Relaxed point defects in Mo3Al2B12 (Cmmm)

Each is one defect in a periodic cell, named by the atoms that it adds and removes. Nearby atoms may have rearranged, and its site needn't be the most stable one. Unless it was free, the lattice is the bulk crystal's, which may come from another functional.

One Al vacancy (Al11B72Mo18), relaxed in r2SCAN:
101
Lattice="-1.4795 7.6598 6.7642 -2.9589 15.3197 0 -7.3973 -7.6598 0" pbc="T T T"
Mo -5.917 -5.101 0.008
Mo -7.396 -2.561 0.039
Mo -4.44 -2.563 0.006
Mo -2.959 -0.002 -0.001
Mo -1.478 2.554 0.007
Mo -2.956 5.097 0.005
Mo -10.354 7.655 0.002
Mo -7.397 7.654 0.004
Mo -4.439 7.658 0.001
Mo -5.918 10.215 0.003
B -7.398 -4.265 1.732
B -5.919 -3.405 1.741
B -5.926 -1.697 1.674
B -7.397 -0.854 1.657
B -4.449 -0.855 1.661
B -7.395 0.839 1.678
B -4.435 0.854 1.67
B -1.48 0.851 1.69
B -8.873 1.691 1.7
B -5.916 1.691 1.702
B -2.955 1.692 1.711
B -8.875 3.404 1.739
B -5.915 3.403 1.74
B -2.96 3.403 1.725
B -7.396 4.25 1.738
B -4.433 4.251 1.743
B -1.478 4.256 1.742
B -7.393 5.96 1.706
B -4.423 5.962 1.711
B -1.47 5.962 1.675
B -8.876 6.799 1.672
B -5.909 6.801 1.675
B -2.947 6.804 1.662
B -8.878 8.511 1.682
B -5.919 8.511 1.681
B -2.958 8.512 1.665
B -10.357 9.346 1.696
B -7.401 9.351 1.713
B -4.44 9.352 1.71
B -7.396 11.063 1.73
B -4.439 11.066 1.742
B -5.922 11.912 1.746
B -2.958 11.91 1.738
B -5.932 13.623 1.71
B -2.961 13.62 1.705
B -4.445 14.462 1.676
Al -7.392 2.302 3.382
Al -4.423 2.322 3.382
Al -8.876 5.336 3.382
Al -5.877 5.339 3.382
Al -2.771 5.378 3.382
Al -5.932 9.984 3.382
Al -2.961 9.964 3.382
Al -8.907 10.071 3.382
Al -7.585 13.039 3.382
Al -4.478 12.999 3.382
Al -4.407 17.73 3.382
B -8.875 3.404 5.025
B -5.915 3.403 5.024
B -7.396 4.25 5.026
B -4.433 4.251 5.021
B -10.357 11.054 5.032
B -7.396 11.063 5.035
B -4.439 11.066 5.022
B -8.878 11.915 5.023
B -5.922 11.912 5.018
B -2.958 11.91 5.026
B -5.919 18.723 5.039
B -4.437 19.575 5.022
B -7.395 0.839 5.087
B -8.873 1.691 5.064
B -5.916 1.691 5.063
B -7.393 5.96 5.058
B -4.423 5.962 5.054
B -1.47 5.962 5.09
B -8.876 6.799 5.092
B -5.909 6.801 5.089
B -2.947 6.804 5.102
B -8.878 8.511 5.082
B -5.919 8.511 5.083
B -2.958 8.512 5.099
B -10.357 9.346 5.068
B -7.401 9.351 5.051
B -4.44 9.352 5.054
B -8.885 13.623 5.09
B -5.932 13.623 5.054
B -2.961 13.62 5.06
B -10.356 14.465 5.107
B -7.408 14.465 5.103
B -4.445 14.462 5.088
B -7.394 16.173 5.094
B -4.439 16.171 5.074
B -5.914 17.012 5.053
Mo -10.355 12.758 6.725
Mo -10.354 7.655 6.762
Mo -7.397 7.654 6.761
Mo -8.876 10.219 6.756
Mo -5.918 10.215 6.761
Mo -7.399 12.757 6.758
Mo -4.437 17.874 6.758
Mo -5.915 20.417 6.759
